Relaxed point defects in BaThV2O8 (I-4m2)

Each is one defect in a periodic cell, named by the atoms that it adds and removes. Nearby atoms may have rearranged, and its site needn't be the most stable one. Unless it was free, the lattice is the bulk crystal's, which may come from another functional.

One O vacancy (Ba4O31Th4V8, charge +2), loosely relaxed in r2SCAN:
47
Lattice="0 7.5777 -6.5676 7.5777 0 -6.5676 -7.5777 0 -6.5676" pbc="T T T"
O -0.129 6.202 -17.338
O -1.651 7.575 -15.467
V 0.176 3.767 -14.848
O -3.738 5.247 -14.129
O 3.965 5.208 -14.116
O 0.176 5.117 -13.774
O 0.193 2.562 -13.601
V -3.651 3.817 -13.145
Ba -0.245 7.561 -13.113
Ba 7.42 7.558 -13.143
O -2.724 7.573 -12.465
O 2.517 3.83 -12.156
O -2.208 3.87 -12.177
Th 0.156 3.874 -11.573
O -0.001 6.18 -10.891
O -0.146 1.367 -10.788
O -4.064 1.264 -10.297
O 3.524 6.339 -10.296
O 3.476 1.256 -10.176
O -4.139 6.346 -10.168
V -0.281 0.001 -9.854
Ba -3.608 3.795 -9.87
Ba 3.969 3.811 -9.865
V -0.058 7.569 -9.877
O -6.176 3.786 -9.485
O 1.401 3.755 -9.488
O 6.491 3.706 -9.429
O -1.087 3.851 -9.427
O -1.492 7.57 -8.894
O 1.283 7.574 -8.815
V 0.177 3.781 -8.281
Th -4.036 0.012 -8.121
Th 3.905 0.014 -8.081
O -3.728 2.349 -7.565
O 3.961 2.388 -7.553
O 0.172 2.429 -7.209
O 0.198 4.986 -7.036
V -3.647 3.776 -6.577
O 2.412 0.006 -6.24
O -5.247 0.026 -6.028
O 4.924 0.015 -5.93
O -2.206 3.719 -5.607
O 2.516 3.757 -5.587
Th 0.158 3.677 -5.006
V 3.542 0.012 -4.886
V -4.037 0.009 -4.799
O -0.002 1.376 -4.331

One O vacancy (Ba4O31Th4V8, charge +1, atomic moments summing to 0.8 μB), loosely relaxed in r2SCAN:
47
Lattice="0 7.5777 -6.5676 7.5777 0 -6.5676 -7.5777 0 -6.5676" pbc="T T T"
O -0.154 6.113 -17.389
V -0.63 7.57 -16.633
V 0.162 3.757 -14.813
O -3.75 5.234 -14.12
O 3.935 5.21 -14.108
O 0.166 5.058 -13.683
O 0.176 2.525 -13.606
Ba -0.163 7.565 -13.218
Ba 7.498 7.563 -13.163
V -3.672 3.811 -13.131
O -2.647 7.573 -12.471
O -2.238 3.847 -12.156
O 2.503 3.809 -12.135
Th 0.132 3.817 -11.538
O -0.007 6.178 -10.917
O -0.146 1.445 -10.824
O -4.035 1.266 -10.337
O 3.547 6.329 -10.337
O 3.606 1.259 -10.19
O -4.007 6.344 -10.185
Ba -3.628 3.79 -9.851
Ba 3.951 3.812 -9.851
V -0.052 7.571 -9.915
O 6.465 3.707 -9.382
O -6.186 3.763 -9.444
O -1.111 3.849 -9.385
O 1.393 3.781 -9.447
O -1.463 7.57 -8.885
O 1.309 7.575 -8.87
O -1.764 0.001 -8.77
V 0.163 3.793 -8.248
Th -3.999 0.01 -8.123
Th 3.935 0.011 -8.116
O -3.74 2.36 -7.556
O 3.933 2.385 -7.542
O 0.163 2.497 -7.111
O 0.179 5.029 -7.047
V -3.668 3.781 -6.564
O 2.454 0.007 -6.261
O -5.178 0.026 -6.029
O 4.975 0.011 -5.946
O -2.236 3.74 -5.589
O 2.5 3.777 -5.565
Th 0.131 3.74 -4.969
V 3.577 0.009 -4.915
V -3.954 0.011 -4.812
O -0.013 1.382 -4.355

One Ba vacancy (Ba3O32Th4V8, charge -2), loosely relaxed in r2SCAN:
47
Lattice="0 7.5777 -6.5676 7.5777 0 -6.5676 -7.5777 0 -6.5676" pbc="T T T"
O 0.004 6.098 -17.432
V 0.001 7.574 -16.524
O -1.391 7.574 -15.489
O 1.394 7.576 -15.489
V 0.001 3.734 -14.77
Th -3.898 7.576 -14.774
Th 3.9 7.576 -14.774
O -3.79 5.196 -14.138
O 3.79 5.195 -14.137
O 0 2.464 -13.654
O 0.002 4.996 -13.587
Ba 0.001 7.574 -13.144
O -2.579 7.574 -12.698
O 5.113 7.572 -12.63
O -2.379 3.786 -12.145
O 2.38 3.784 -12.145
Th 0 3.674 -11.511
V -3.841 7.576 -11.514
V 3.843 7.575 -11.514
O -0.001 1.471 -10.867
O 0.004 6.185 -10.796
O -3.767 1.26 -10.332
O 3.769 1.26 -10.332
O -3.81 6.313 -10.331
O 3.808 6.313 -10.331
Ba -3.788 3.785 -9.859
Ba 3.79 3.787 -9.858
O -6.315 3.764 -9.385
O -1.261 3.805 -9.387
O 1.262 3.802 -9.386
O 6.318 3.768 -9.387
V 0 3.836 -8.202
O -3.787 2.379 -7.568
O 3.794 2.38 -7.568
O 0 5.108 -7.089
O 0.001 2.575 -7.015
V -3.788 3.788 -6.572
V 3.79 3.788 -6.573
O -5.109 -0.001 -6.066
O 2.581 0.002 -6.132
O -2.38 3.791 -5.578
O 2.381 3.791 -5.578
Th 0.001 3.892 -4.942
O 0.001 1.392 -4.232
V 0 -0.001 -3.195
O -1.476 0 -2.287
O 1.472 0.003 -2.282

One Ba vacancy (Ba3O32Th4V8, charge -1, atomic moments summing to 0.8 μB), loosely relaxed in r2SCAN:
47
Lattice="0 7.5777 -6.5676 7.5777 0 -6.5676 -7.5777 0 -6.5676" pbc="T T T"
O -0.004 6.105 -17.439
V 0 7.575 -16.523
O 1.389 7.573 -15.493
V 0.002 3.741 -14.795
Th -3.865 7.576 -14.74
Th 3.868 7.576 -14.741
O -3.789 5.2 -14.135
O 3.788 5.2 -14.134
O 0.007 2.478 -13.665
O -0.003 5.007 -13.614
Ba 0.001 7.574 -13.145
O -2.569 7.569 -12.671
O 5.102 7.568 -12.62
O -2.375 3.789 -12.149
O 2.377 3.79 -12.149
Th -0.001 3.712 -11.544
V -3.836 7.575 -11.49
V 3.838 7.575 -11.491
O 0.006 1.466 -10.876
O 0.009 6.186 -10.792
O -3.776 1.255 -10.307
O 3.781 1.254 -10.305
O -3.802 6.317 -10.305
O 3.798 6.318 -10.305
Ba -3.788 3.786 -9.857
Ba 3.79 3.786 -9.86
V 0.001 7.576 -9.764
O -6.319 3.776 -9.411
O -1.257 3.794 -9.413
O 1.257 3.792 -9.411
O 6.322 3.776 -9.413
O -1.388 0.003 -8.925
O -1.467 7.573 -8.844
V -0.002 3.829 -8.227
O -3.785 2.375 -7.564
O 3.793 2.375 -7.565
O -0.007 5.093 -7.099
O 0.003 2.565 -7.044
V -3.788 3.788 -6.572
V 3.79 3.788 -6.573
O -5.099 0.003 -6.052
O 2.572 0.004 -6.106
O -2.375 3.787 -5.582
O 2.377 3.788 -5.582
Th 0.001 3.859 -4.976
O -0.004 1.387 -4.228
O 1.467 0.006 -2.274

One Th vacancy (Ba4O32Th3V8, charge -4), loosely relaxed in r2SCAN:
47
Lattice="0 7.5777 -6.5676 7.5777 0 -6.5676 -7.5777 0 -6.5676" pbc="T T T"
O 0.006 6.111 -17.338
V -0.002 7.438 -16.235
O -1.481 7.495 -15.283
O 1.479 7.506 -15.285
V 0.003 3.786 -14.904
O -3.868 5.269 -14.272
O 3.859 5.271 -14.27
O -0.004 2.407 -13.973
O 0.015 5.184 -14.003
Ba -0.005 0.111 -12.967
Ba -0.005 7.463 -12.969
O 5.049 7.57 -12.638
O -2.566 3.795 -12.376
O 2.576 3.789 -12.375
O -0.009 1.209 -10.613
O -0.002 6.36 -10.612
O -3.8 1.264 -10.352
O 3.8 1.263 -10.352
O -3.804 6.315 -10.351
O 3.795 6.315 -10.351
Ba -3.672 3.788 -10.024
Ba 3.673 3.788 -10.021
O -6.273 3.771 -9.523
O 6.278 3.786 -9.52
O -1.404 3.787 -8.97
O 1.372 3.785 -9.02
Th -3.789 0.002 -8.211
Th 3.786 0.001 -8.209
V 0.001 3.784 -8.078
O -3.712 2.309 -7.702
O 3.713 2.313 -7.704
O 0.012 2.481 -6.896
O 0.012 5.089 -6.897
V -3.651 3.79 -6.751
V 3.66 3.79 -6.749
O -5.054 0.001 -6.072
O -2.528 -0.001 -6.07
O 2.523 0.009 -6.07
O -2.325 3.791 -5.647
O 2.333 3.79 -5.647
V -3.792 0 -4.928
V 3.786 0 -4.927
Th 0.003 3.784 -4.928
O -0.006 1.457 -4.207
V -0.003 0.132 -3.102
O 1.478 0.079 -2.15
O -1.481 0.076 -2.149

One Th vacancy (Ba4O32Th3V8, charge -3, atomic moments summing to 0.8 μB), loosely relaxed in r2SCAN:
47
Lattice="0 7.5777 -6.5676 7.5777 0 -6.5676 -7.5777 0 -6.5676" pbc="T T T"
O 0.006 6.078 -17.342
V -0.002 7.411 -16.234
O -1.469 7.446 -15.27
O 1.464 7.455 -15.27
V 0.004 3.785 -14.886
O -3.919 5.254 -14.286
O 3.912 5.256 -14.283
O -0.015 2.428 -13.906
O 0.025 5.159 -13.932
Ba -0.001 0.083 -12.954
Ba -0.004 7.486 -12.952
O -2.531 7.574 -12.642
O 5.046 7.573 -12.642
O -2.586 3.796 -12.39
O 2.594 3.79 -12.387
O -0.007 1.189 -10.599
O -0.001 6.38 -10.597
O -3.796 1.262 -10.347
O 3.797 1.262 -10.348
O -3.803 6.318 -10.346
O 3.791 6.319 -10.345
Ba -3.7 3.792 -10.039
Ba 3.703 3.788 -10.038
O -6.277 3.765 -9.476
O 6.283 3.794 -9.475
O 1.353 3.792 -9.087
O -1.374 3.771 -9.048
Th -3.792 0.002 -8.207
Th 3.785 0.001 -8.212
V 0.003 3.782 -8.097
O -3.66 2.325 -7.717
O 3.664 2.326 -7.717
O 0.018 2.483 -6.941
O 0.002 5.084 -6.945
V -3.625 3.79 -6.75
V 3.631 3.791 -6.75
O -5.053 0.006 -6.076
O 2.525 0.008 -6.076
O -2.29 3.789 -5.644
O 2.298 3.791 -5.643
V -3.793 0.001 -4.927
V 3.785 0.001 -4.927
Th 0.004 3.785 -4.927
O -0.008 1.492 -4.211
V -0.002 0.162 -3.1
O -1.468 0.127 -2.134
O 1.464 0.131 -2.137

One V vacancy (Ba4O32Th4V7, charge -5), loosely relaxed in r2SCAN:
47
Lattice="0 7.5777 -6.5676 7.5777 0 -6.5676 -7.5777 0 -6.5676" pbc="T T T"
O 0.007 5.643 -17.499
V 0 3.655 -14.812
Th -3.847 7.575 -14.769
Th 3.846 7.576 -14.769
O -3.814 5.175 -14.139
O 3.809 5.176 -14.14
O 0 2.405 -13.681
O 0 4.991 -13.728
Ba 0 0.003 -12.591
O -2.404 7.568 -12.591
O 2.404 7.571 -12.59
O -4.99 7.575 -12.547
O 4.99 7.573 -12.544
O -2.4 3.812 -12.137
O 2.4 3.813 -12.136
Th 0 3.848 -11.503
V -3.656 7.571 -11.461
V 3.655 7.572 -11.459
O 0.009 1.939 -10.93
O 0.001 6.219 -10.907
O -4.012 1.297 -10.359
O 4.01 1.297 -10.362
O -3.571 6.272 -10.356
O 3.569 6.272 -10.356
Ba -3.789 3.783 -9.853
Ba 3.787 3.783 -9.853
O -6.277 3.566 -9.347
O 6.276 3.57 -9.348
O -1.302 4.008 -9.349
O 1.3 4.014 -9.346
O -1.937 0.005 -8.771
O 1.937 0.008 -8.772
V -0.002 3.926 -8.245
O -3.814 2.398 -7.567
O 3.813 2.398 -7.569
O 0.003 2.592 -7.159
Ba 0.001 0.003 -7.115
O -0.006 5.177 -7.114
V -3.79 3.788 -6.57
V 3.789 3.787 -6.57
O -2.401 3.765 -5.57
O 2.4 3.764 -5.569
Th 0 3.734 -4.936
O -0.001 1.362 -4.344
V -0.001 0.003 -3.287
O -1.361 0.006 -2.232
O 1.36 0.005 -2.232

One V vacancy (Ba4O32Th4V7, charge -4, atomic moments summing to 1 μB), loosely relaxed in r2SCAN:
47
Lattice="0 7.5777 -6.5676 7.5777 0 -6.5676 -7.5777 0 -6.5676" pbc="T T T"
O 0.063 5.663 -17.48
O 1.916 7.524 -15.362
V 0.001 3.67 -14.805
Th 3.837 7.574 -14.773
O -3.812 5.182 -14.14
O 3.815 5.181 -14.136
O 0 2.428 -13.657
O 0 4.994 -13.701
Ba 0 0.003 -12.653
O -4.993 7.576 -12.574
O -2.427 7.57 -12.614
O 2.427 7.572 -12.614
O 4.993 7.573 -12.572
O -2.396 3.815 -12.141
O 2.394 3.812 -12.135
Th -0.002 3.839 -11.498
V -3.67 7.571 -11.468
V 3.669 7.574 -11.467
O -0.051 1.917 -10.911
O -0.009 6.217 -10.909
O -4.007 1.292 -10.361
O 3.99 1.288 -10.357
O -3.575 6.279 -10.358
O 3.588 6.282 -10.352
Ba -3.788 3.784 -9.855
Ba 3.787 3.784 -9.853
O 6.287 3.59 -9.352
O 1.291 3.993 -9.35
O -6.283 3.574 -9.346
O -1.296 4.002 -9.347
O -1.918 0.062 -8.789
O -1.365 7.574 -8.797
Th -3.84 0 -8.206
V -0.003 3.911 -8.238
O -3.816 2.395 -7.564
O 3.811 2.392 -7.57
Ba 0.002 0.003 -7.056
O 0.002 2.588 -7.132
O -0.005 5.154 -7.09
V -3.789 3.789 -6.567
V 3.789 3.787 -6.571
O -2.394 3.767 -5.568
O 2.396 3.762 -5.573
Th 0.002 3.741 -4.932
O 0.006 1.364 -4.345
V -0.002 0.003 -3.286
O 1.362 0.012 -2.23

One interstitial O atom (Ba4O33Th4V8, charge -2), loosely relaxed in r2SCAN:
49
Lattice="0 7.5777 -6.5676 7.5777 0 -6.5676 -7.5777 0 -6.5676" pbc="T T T"
O 0.14 6.076 -17.468
V 0.099 7.476 -16.446
O 1.52 7.533 -15.51
O -1.313 7.478 -15.416
V -0.438 3.36 -14.776
O -3.882 5.402 -14.077
O 3.741 5.306 -14.042
O -0.481 4.74 -13.687
O 0.267 2.424 -13.343
Ba 0.228 7.303 -13.217
Ba -7.362 7.448 -13.175
V 3.682 3.885 -13.106
V -4.018 3.983 -13.073
O -2.635 3.801 -12.086
O 2.282 3.929 -12.085
Th -0.106 3.625 -11.543
O 0.03 1.304 -10.857
O 0.259 5.964 -10.945
O 3.969 1.473 -10.382
O 3.91 6.497 -10.362
O -3.622 1.452 -10.286
O -3.505 6.507 -10.337
V 0.193 7.356 -9.913
Ba -4.07 4.015 -9.768
Ba 3.655 4 -9.815
O 6.21 4.071 -9.64
O -1.452 3.622 -9.383
O -6.635 3.309 -9.294
O 1.095 3.621 -9.349
O -1.169 7.149 -8.898
O 1.614 7.49 -8.913
Th -3.625 0.163 -8.208
Th 4.267 0.482 -8.211
O 5.828 2.051 -8.213
V -0.19 3.606 -8.21
O -3.894 2.474 -7.57
O 3.351 2.62 -7.519
O -0.178 4.889 -7.067
O -0.168 2.343 -7.037
O -4.87 0.115 -6.06
O -2.336 0.168 -6.134
O 2.719 0.283 -6.082
O 5.263 0.189 -6.042
O -2.489 3.815 -5.561
O 2.168 4.052 -5.472
V -3.579 0.163 -4.937
V 3.954 0.211 -4.918
Th -0.17 3.687 -4.876
O 0.011 1.161 -4.334

One interstitial O atom (Ba4O33Th4V8, charge -1, atomic moments summing to 0.8 μB), loosely relaxed in r2SCAN:
49
Lattice="0 7.5777 -6.5676 7.5777 0 -6.5676 -7.5777 0 -6.5676" pbc="T T T"
O 0.134 6.044 -17.412
V 0.132 7.464 -16.416
O 1.571 7.527 -15.471
O -1.279 7.494 -15.397
V -0.325 3.47 -14.776
O -3.891 5.381 -14.092
O 3.734 5.36 -14.084
O -0.357 4.801 -13.666
O 0.146 2.381 -13.386
Ba 0.228 7.324 -13.172
V 3.671 3.921 -13.138
Ba -7.353 7.385 -13.137
O -2.604 3.801 -12.123
O 2.251 3.925 -12.141
Th -0.134 3.62 -11.516
O 0.176 5.97 -10.885
O 0.065 1.277 -10.85
O 3.974 6.507 -10.369
O -3.623 1.451 -10.293
O 4.02 1.458 -10.314
O -3.55 6.509 -10.338
Ba 3.591 4.013 -9.851
V 0.147 7.376 -9.867
Ba -4.048 4.017 -9.818
O 6.165 3.942 -9.598
O -1.456 3.601 -9.398
O 1.072 3.595 -9.352
O -6.572 3.434 -9.319
O 1.592 7.478 -8.897
O -1.226 7.223 -8.845
Th -3.626 0.164 -8.209
Th 4.083 0.296 -8.209
O 5.935 2.15 -8.21
V -0.207 3.588 -8.209
O -3.878 2.51 -7.589
O 3.429 2.565 -7.572
O -0.202 4.867 -7.064
O -0.189 2.338 -7.022
V 3.582 3.938 -6.552
O -4.859 0.184 -6.052
O -2.338 0.17 -6.127
O 2.72 0.238 -6.082
O 5.246 0.235 -6.106
O -2.517 3.854 -5.569
O 2.176 3.97 -5.535
V -3.572 0.19 -4.925
V 3.977 0.218 -4.927
Th -0.173 3.659 -4.901
O 0.01 1.189 -4.297

One interstitial Ba atom (Ba5O32Th4V8, charge +2), loosely relaxed in r2SCAN:
49
Lattice="0 7.5777 -6.5676 7.5777 0 -6.5676 -7.5777 0 -6.5676" pbc="T T T"
O 0.48 6.293 -17.383
O -1.361 7.465 -15.678
V 0.029 3.702 -14.848
O -3.687 5.259 -14.149
O 3.871 5.188 -13.857
O -0.26 2.495 -13.679
O 0.265 4.95 -13.721
Ba -0.152 7.39 -13.204
V -3.629 3.869 -13.127
O 2.287 3.633 -12.073
O -2.265 3.922 -12.093
Th 0.017 3.72 -11.485
Ba 5.678 5.689 -11.434
O 0.175 1.464 -10.899
O -0.11 6.009 -10.865
O 3.499 6.504 -10.446
O 3.801 1.29 -10.258
O -3.871 6.405 -10.311
O -4.085 1.469 -10.228
V 0.209 0.09 -9.848
Ba 3.66 3.74 -9.775
Ba -3.671 3.969 -9.761
V -0.072 7.376 -9.837
O 6.436 3.897 -9.559
O -6.226 3.411 -9.364
O -1.237 3.482 -9.262
O 1.221 3.998 -9.28
O 1.347 7.411 -8.855
O -1.458 7.418 -8.814
O 1.513 0.161 -8.731
Th -3.876 0.054 -8.194
Th 3.763 0.085 -8.184
V 0.002 3.716 -8.123
O -3.956 2.312 -7.659
O 3.953 2.451 -7.536
O 0.295 2.388 -7.051
O -0.175 4.879 -6.829
Ba -7.519 0.049 -6.613
V -3.905 3.616 -6.543
O 2.328 0.354 -6.155
O -2.596 0.047 -6.102
O -5.065 0.095 -6.119
O 4.878 0.269 -5.937
O -2.541 3.341 -5.564
O 2.55 3.802 -5.535
V -3.829 0.073 -4.912
V 3.475 0.328 -4.91
Th 0.423 3.311 -4.923
O -0.037 1.186 -4.306

One interstitial Th atom (Ba4O32Th5V8, charge +4), loosely relaxed in r2SCAN:
49
Lattice="0 7.5777 -6.5676 7.5777 0 -6.5676 -7.5777 0 -6.5676" pbc="T T T"
O 0.177 6.322 -17.258
V -0.013 3.558 -14.973
Th 3.867 7.541 -14.844
O -0.318 5.176 -14.577
O -3.376 4.993 -14.489
O 3.848 5.344 -14.137
O -0.037 2.642 -13.53
V -3.542 3.771 -13.265
Ba 0.016 7.379 -13.183
Ba 7.454 7.551 -13.093
V 3.719 4.051 -13.015
O -2.661 7.313 -12.855
O 2.199 4.091 -12.208
O -2.269 3.913 -12.127
O 4.937 4.212 -11.791
O 5.207 7.259 -11.74
V -3.769 7.501 -11.543
Th -0.082 3.831 -11.423
O 0.35 1.601 -10.905
O -0.08 6.11 -10.868
O -4.056 6.323 -10.337
O -4.058 1.347 -10.218
O 3.441 6.366 -10.067
Ba -3.75 3.884 -9.854
Th 5.654 5.636 -9.873
V 0.287 0.271 -9.847
Ba 3.257 3.284 -9.848
V -0.053 7.494 -9.85
O 6.34 3.414 -9.663
O -6.257 3.429 -9.478
O -1.313 3.478 -9.366
O 1.067 4.201 -9.256
O -1.246 0.153 -9.012
O 1.622 0.338 -8.796
O -1.431 7.479 -8.823
V -0.138 3.757 -8.156
Th -4.114 0.405 -8.047
O 4.098 2.251 -7.498
O -3.733 2.581 -7.369
O 0.247 2.397 -7.146
O -0.31 4.861 -6.837
O 2.666 0.04 -6.166
O -5.128 0.294 -5.992
O 2.552 3.866 -5.785
Th 0.4 3.405 -5.087
V 3.605 0.026 -4.74
O 0.028 1.239 -4.385
O -3.332 1.124 -3.865
O 1.287 0.016 -2.2

One interstitial Th atom (Ba4O32Th5V8, charge +3, atomic moments summing to 0.9 μB), loosely relaxed in r2SCAN:
49
Lattice="0 7.5777 -6.5676 7.5777 0 -6.5676 -7.5777 0 -6.5676" pbc="T T T"
O 0.107 6.141 -17.284
V -0.042 3.524 -14.945
Th 3.894 7.561 -14.825
O -0.337 5.113 -14.458
O -3.465 5.115 -14.412
O 3.858 5.332 -14.136
O -0.035 2.584 -13.52
V -3.603 3.838 -13.239
Ba 0.051 7.403 -13.204
Ba 7.52 7.516 -13.075
V 3.754 4.024 -13.03
O -2.573 7.399 -12.781
O 2.236 4.06 -12.213
O -2.311 3.939 -12.12
O 5.013 4.15 -11.845
O 5.198 7.28 -11.828
V -3.721 7.534 -11.513
Th -0.098 3.819 -11.44
O 0.254 1.626 -10.913
O -0.05 6.122 -10.869
O 4.193 1.175 -10.382
O -3.908 6.319 -10.337
O -4.023 1.334 -10.224
O 3.432 6.339 -10.133
V 0.3 0.254 -9.855
Th 5.669 5.662 -9.867
V -0.014 7.512 -9.854
Ba 3.295 3.384 -9.843
Ba -3.799 3.871 -9.847
O 6.293 3.392 -9.614
O -6.303 3.437 -9.472
O -1.358 3.517 -9.377
O 1.054 4.144 -9.297
O -1.384 0.066 -8.978
O 1.686 0.215 -8.811
O -1.39 7.524 -8.819
V -0.162 3.75 -8.185
Th -4.006 0.345 -8.072
O 4.047 2.334 -7.502
O -3.716 2.556 -7.391
O 0.186 2.413 -7.132
O -0.317 4.897 -6.916
O 2.666 0.081 -6.18
O -5.066 0.23 -6.011
O 2.495 3.902 -5.751
Th 0.31 3.47 -5.084
V 3.617 0.029 -4.765
O 0.053 1.265 -4.385
O 1.337 0.021 -2.216

One interstitial V atom (Ba4O32Th4V9, charge +5), loosely relaxed in r2SCAN:
49
Lattice="0 7.5777 -6.5676 7.5777 0 -6.5676 -7.5777 0 -6.5676" pbc="T T T"
O -0.282 6.149 -17.061
V -1.898 5.749 -15.892
O -1.498 7.441 -15.321
V 0.054 3.701 -14.831
Th 3.848 7.507 -14.775
O -3.119 5.369 -14.601
O 3.976 5.245 -14.177
O 0.038 5.092 -13.889
O 0.057 2.521 -13.632
V -3.557 3.947 -13.321
V 3.811 3.875 -13.171
Ba 7.472 7.5 -13.038
Ba -0.034 7.569 -13.037
O -2.667 7.376 -12.674
O 2.563 7.238 -12.571
O 2.349 3.961 -12.256
O -2.262 3.898 -12.214
Th -0.007 3.899 -11.499
V 3.832 7.483 -11.511
V -3.819 7.467 -11.403
O 0.014 1.459 -10.777
O -0.08 6.173 -10.821
O 4.532 6.005 -10.566
O -4.009 0.985 -10.226
O 4.044 1.104 -10.244
O -3.978 6.231 -10.245
Ba 3.522 3.472 -9.982
Ba -3.82 3.691 -10.004
V -0.073 7.554 -9.788
V 0.048 0.145 -9.745
O -6.396 3.628 -9.533
O -1.299 3.662 -9.43
O 1.173 4.032 -9.4
O 6.201 4.024 -9.439
O 1.436 0.156 -8.817
O -1.443 7.502 -8.764
O 1.321 7.512 -8.751
V -0.078 3.809 -8.253
Th -4.121 0.291 -7.939
O -3.872 2.461 -7.616
O 3.954 2.482 -7.582
O 0.104 2.494 -7.128
O -0.209 4.977 -6.983
O 4.981 0.409 -6.043
O -5.165 0.179 -5.895
O 2.573 4.122 -5.913
O -2.395 3.679 -5.568
Th -0.034 3.613 -5.097
O -0.108 1.405 -4.219

One interstitial V atom (Ba4O32Th4V9, charge +4, atomic moments summing to 0.9 μB), loosely relaxed in r2SCAN:
49
Lattice="0 7.5777 -6.5676 7.5777 0 -6.5676 -7.5777 0 -6.5676" pbc="T T T"
O -0.293 6.139 -17.105
V -1.864 5.765 -15.957
O -1.493 7.511 -15.309
V 0.05 3.721 -14.836
Th 3.839 7.511 -14.771
O -3.208 5.336 -14.559
O 3.951 5.214 -14.182
O 0.045 5.116 -13.895
O 0.053 2.546 -13.618
V -3.563 3.949 -13.331
Ba 7.491 7.537 -13.058
O 2.556 7.243 -12.594
O -2.635 7.381 -12.624
O 2.355 3.911 -12.259
O -2.251 3.889 -12.217
Th -0.015 3.902 -11.507
V 3.82 7.489 -11.518
V -3.826 7.457 -11.399
O -0.013 1.474 -10.782
O -0.064 6.182 -10.83
O 4.467 6.04 -10.556
O -4.025 1.001 -10.244
O 3.987 1.108 -10.242
O -3.971 6.224 -10.231
Ba 3.549 3.502 -9.962
Ba -3.811 3.67 -10.004
V 0.019 0.151 -9.752
V -0.06 7.559 -9.789
O -6.379 3.651 -9.536
O -1.297 3.698 -9.41
O 1.178 4.018 -9.397
O 6.215 3.956 -9.399
O 1.413 0.153 -8.827
O -1.443 7.51 -8.776
O 1.337 7.509 -8.761
V -0.066 3.827 -8.237
Th -4.053 0.192 -7.962
O -3.833 2.4 -7.608
O 3.908 2.458 -7.571
O 0.101 2.521 -7.101
O -0.188 5.01 -6.982
V -3.764 3.832 -6.613
Ba -0.032 0.019 -6.476
O 4.984 0.383 -6.053
O -5.147 0.117 -5.931
O 2.576 4.139 -5.896
O -2.389 3.685 -5.57
Th -0.027 3.654 -5.059
O -0.085 1.411 -4.213

O in place of one Ba atom (Ba3O33Th4V8, charge +2), loosely relaxed in r2SCAN:
48
Lattice="0 7.5777 -6.5676 7.5777 0 -6.5676 -7.5777 0 -6.5676" pbc="T T T"
O -0.212 6.083 -17.44
V -0.105 7.514 -16.507
O 1.345 7.558 -15.501
O -1.4 7.532 -15.377
V -0.112 3.657 -14.824
O -3.764 5.247 -14.101
O 3.671 5.324 -14.111
O -0.068 2.349 -13.67
O -0.134 4.877 -13.593
V 3.696 3.867 -13.142
Ba 0.096 7.471 -13.048
O 2.281 3.818 -12.157
O -2.45 3.718 -12.127
Th -0.091 3.556 -11.511
O -0.272 1.302 -10.958
O 0.043 6.133 -10.626
O 4.077 6.415 -10.4
O -3.569 1.337 -10.315
O 3.742 1.344 -10.302
O -3.686 6.432 -10.275
Ba -3.899 3.894 -9.858
Ba 3.661 3.903 -9.86
V 0.213 7.517 -9.67
O 1.151 3.55 -9.408
O -1.351 3.717 -9.424
O 6.206 3.664 -9.407
O -6.433 3.782 -9.406
O 1.679 7.533 -8.867
Th 3.522 0.091 -8.329
V -0.104 3.705 -8.236
Th -3.701 0.067 -8.057
O 3.74 2.385 -7.587
O -3.829 2.451 -7.564
O -0.068 5.043 -7.176
O 6.582 0.201 -7.062
O -0.138 2.5 -6.981
V 3.743 3.801 -6.578
O 5.409 0.021 -6.453
O -2.469 0.13 -6.061
O -5.028 0.02 -6.039
O 2.851 0.112 -5.958
O 2.305 3.815 -5.611
O -2.467 3.897 -5.589
Th -0.068 3.884 -5.025
V -3.766 0.09 -4.929
V 4.16 0.126 -4.87
O 0.062 1.282 -4.103
O -1.285 0.019 -1.828

O in place of one Ba atom (Ba3O33Th4V8, charge -2), loosely relaxed in r2SCAN:
48
Lattice="0 7.5777 -6.5676 7.5777 0 -6.5676 -7.5777 0 -6.5676" pbc="T T T"
O 0.335 6.055 -17.422
V 0.129 7.573 -16.594
O -1.26 7.547 -15.6
V 0.027 3.725 -14.795
O -3.811 5.214 -14.15
O 3.772 5.186 -14.167
O -0.069 2.459 -13.679
O 0.112 4.989 -13.616
O 2.664 7.577 -12.712
O -2.367 3.785 -12.178
O 2.403 3.782 -12.149
O 5.7 7.355 -11.578
Th 0.039 3.683 -11.53
V 3.893 7.552 -11.435
O 0.232 1.504 -10.897
O -0.023 6.198 -10.846
O 3.762 1.279 -10.393
O -3.82 6.313 -10.38
O -3.898 1.255 -10.342
O 3.547 6.324 -10.299
Ba -3.76 3.796 -9.872
Ba 3.827 3.794 -9.876
O -6.277 3.635 -9.384
O -1.233 3.747 -9.421
O 1.295 3.921 -9.39
O 6.352 3.869 -9.422
O 1.484 0.034 -8.9
Th 3.806 0.006 -8.252
Th -4.092 0.003 -8.169
V 0.022 3.871 -8.228
O -3.803 2.369 -7.587
O 3.779 2.405 -7.606
O 0.091 2.605 -7.051
O -0.051 5.138 -7.108
Ba 0.02 0.006 -6.621
V -3.785 3.786 -6.597
V 3.794 3.796 -6.596
O 5.219 0.022 -6.356
O -2.621 -0.001 -6.198
O -5.148 0.004 -6.069
O -2.369 3.808 -5.614
O 2.402 3.79 -5.583
V -3.844 0.004 -4.972
Th 0.038 3.904 -4.957
O -0.037 1.41 -4.295
V -0.069 0.02 -3.256
O -1.556 0.016 -2.415
O 1.338 0.044 -2.227
